Relaxed structures from a DFT study of gaseous SiCl2Br; name: bromodichlorosilyl radical

They can include metastable forms and fragments. An ion may have rearranged or come apart. Learned potentials proposed many of the starting structures.

The neutral form of SiCl2Br (1 Br, 2 Cl and 1 Si atoms, doublet), relaxed in ωB97X-D3(BJ):
4
pbc="F F F"
Si -0.435 -0.013 -0.3
Cl 1.009 -1.095 -1.251
Cl 0.175 1.929 -0.173
Br -0.749 -0.821 1.724

The cation of SiCl2Br (1 Br, 2 Cl and 1 Si atoms, charge +1, singlet), relaxed in ωB97X-D3(BJ):
4
pbc="F F F"
Si 0.013 0.012 -0.023
Cl 0.852 -1.111 -1.374
Cl -0.041 1.939 -0.299
Br -0.824 -0.84 1.696

The anion of SiCl2Br (1 Br, 2 Cl and 1 Si atoms, charge -1, singlet), relaxed in ωB97X-D3(BJ):
4
pbc="F F F"
Si 0.749 0.089 0.376
Cl 0.639 -1.086 -1.457
Cl -0.255 1.871 -0.378
Br -1.132 -0.874 1.459
